Relaxed structures: Pm-3m CoGa(110) on F-43m BN(110)

3 cells of CoGa(110) on 4 of BN(110), with [1-11] along [1-10]; the film is strained by +4.0% and +4.0% in the plane and −2.9% along its normal. The learned potential PET-MAD placed the film on the substrate, for up to three pairs of terminations. DFT then relaxed up to 6 Å on each side of the interface, with the rest of the substrate held and the rest of the film rigid, and the same atoms of each slab alone.

The interface (44 B, 18 Co, 18 Ga and 44 N atoms), relaxed in r2SCAN+rVV10:
124
Lattice="5.1061 0 0 0 7.2211 0 0 0 38.4" pbc="T T F"
N 1.276 2.765 6.964
N 3.829 2.765 6.964
N 1.276 6.375 6.964
N 3.829 6.375 6.964
B 2.553 3.421 7.183
B 5.106 3.421 7.183
B 2.553 7.031 7.183
B 5.106 7.031 7.183
N 0 0.923 8.204
N 2.553 0.923 8.204
B 1.276 1.801 8.187
B 3.829 1.801 8.187
N 0 4.534 8.204
N 2.553 4.534 8.204
B 1.276 5.412 8.187
B 3.829 5.412 8.187
N 1.276 2.706 9.511
N 3.829 2.706 9.511
B 0 3.607 9.528
B 2.553 3.607 9.528
N 1.276 6.317 9.511
N 3.829 6.317 9.511
B 0 7.217 9.528
B 2.553 7.217 9.528
N 0 0.903 10.78
N 2.553 0.903 10.78
B 1.276 1.805 10.78
B 3.83 1.805 10.78
N 0 4.513 10.78
N 2.553 4.513 10.78
B 1.276 5.416 10.78
B 3.83 5.416 10.78
B 0 0 12.056
B 2.553 0 12.056
N 1.276 2.708 12.056
N 3.83 2.708 12.056
B 0 3.611 12.056
B 2.553 3.611 12.056
N 1.276 6.319 12.056
N 3.83 6.319 12.056
N 0 0.903 13.333
N 2.553 0.903 13.333
B 1.276 1.805 13.333
B 3.83 1.805 13.333
N 0 4.513 13.333
N 2.553 4.513 13.333
B 1.276 5.416 13.333
B 3.83 5.416 13.333
B 0 0 14.61
B 2.553 0 14.61
N 1.276 2.708 14.61
N 3.83 2.708 14.61
B 0 3.611 14.61
B 2.553 3.611 14.61
N 1.276 6.319 14.61
N 3.83 6.319 14.61
N 0 0.903 15.886
N 2.553 0.903 15.886
B 1.276 1.805 15.886
B 3.83 1.805 15.886
N 0 4.513 15.886
N 2.553 4.513 15.886
B 1.276 5.416 15.886
B 3.83 5.416 15.886
B 0.003 3.599 17.148
N 1.279 6.327 17.149
B 5.105 0.001 17.165
N 1.282 2.702 17.161
N 3.827 2.706 17.158
B 2.553 3.608 17.153
N 3.835 6.318 17.158
B 2.562 7.216 17.165
N 0.011 4.53 18.427
N 2.553 4.542 18.435
B 1.268 5.424 18.428
B 3.833 5.402 18.445
N 2.56 0.904 18.479
N 5.098 0.912 18.463
B 1.282 1.765 18.467
B 3.837 1.791 18.461
N 1.312 2.767 19.634
N 3.857 2.789 19.65
B 0.055 3.523 19.557
B 2.563 3.54 19.562
N 1.232 6.322 19.649
N 3.809 6.307 19.666
B 2.542 7.089 19.661
B 5.079 7.177 19.71
Co 1.281 3.312 21.508
Ga 0.729 5.678 21.518
Co 3.318 5.948 21.531
Co 4.807 0.842 21.693
Ga 2.201 0.976 21.671
Ga 3.905 3.296 21.655
Ga 0.59 2.126 23.542
Ga 2.314 4.53 23.462
Co 4.881 4.534 23.515
Co 1.488 6.862 23.55
Co 3.127 2.135 23.575
Ga 4.019 6.925 23.584
Ga 2.301 0.904 25.488
Co 4.868 0.914 25.482
Co 1.457 3.33 25.475
Ga 4.013 3.331 25.481
Ga 0.601 5.712 25.49
Co 3.153 5.704 25.48
Ga 0.604 2.113 27.438
Co 3.156 2.112 27.424
Ga 2.306 4.52 27.438
Co 4.859 4.519 27.424
Co 1.454 6.926 27.424
Ga 4.008 6.927 27.438
Co 4.858 0.908 29.344
Co 1.454 3.315 29.344
Co 3.156 5.722 29.344
Ga 2.305 0.91 29.379
Ga 4.007 3.317 29.379
Ga 0.603 5.724 29.379
Co 3.157 2.111 31.22
Co 4.859 4.518 31.22
Co 1.455 6.925 31.22
Ga 0.604 2.111 31.446
Ga 2.306 4.518 31.446
Ga 4.008 6.925 31.446

The strained slab of Pm-3m CoGa(110) alone (18 Co and 18 Ga atoms), relaxed in r2SCAN+rVV10:
36
Lattice="5.1061 0 0 0 7.2211 0 0 0 23.04" pbc="T T F"
Ga 2.368 0.796 6.494
Ga 4.07 3.203 6.494
Ga 0.666 5.61 6.494
Co 4.921 0.796 6.741
Co 1.517 3.203 6.741
Co 3.219 5.61 6.741
Ga 0.665 2 8.586
Co 3.218 1.999 8.613
Ga 2.367 4.407 8.586
Co 4.92 4.406 8.613
Co 1.516 6.813 8.613
Ga 4.069 6.814 8.586
Ga 2.367 0.796 10.533
Co 4.92 0.796 10.546
Co 1.516 3.203 10.546
Ga 4.069 3.203 10.533
Ga 0.665 5.61 10.533
Co 3.218 5.61 10.546
Ga 0.666 1.999 12.495
Co 3.218 1.998 12.481
Ga 2.368 4.406 12.495
Co 4.92 4.405 12.481
Co 1.516 6.812 12.481
Ga 4.07 6.814 12.495
Ga 2.367 0.796 14.437
Co 4.92 0.795 14.401
Co 1.516 3.202 14.401
Ga 4.069 3.203 14.437
Ga 0.665 5.61 14.437
Co 3.218 5.609 14.401
Co 3.219 1.997 16.278
Co 4.921 4.404 16.278
Co 1.517 6.811 16.278
Ga 0.666 1.998 16.504
Ga 2.368 4.405 16.504
Ga 4.07 6.812 16.504
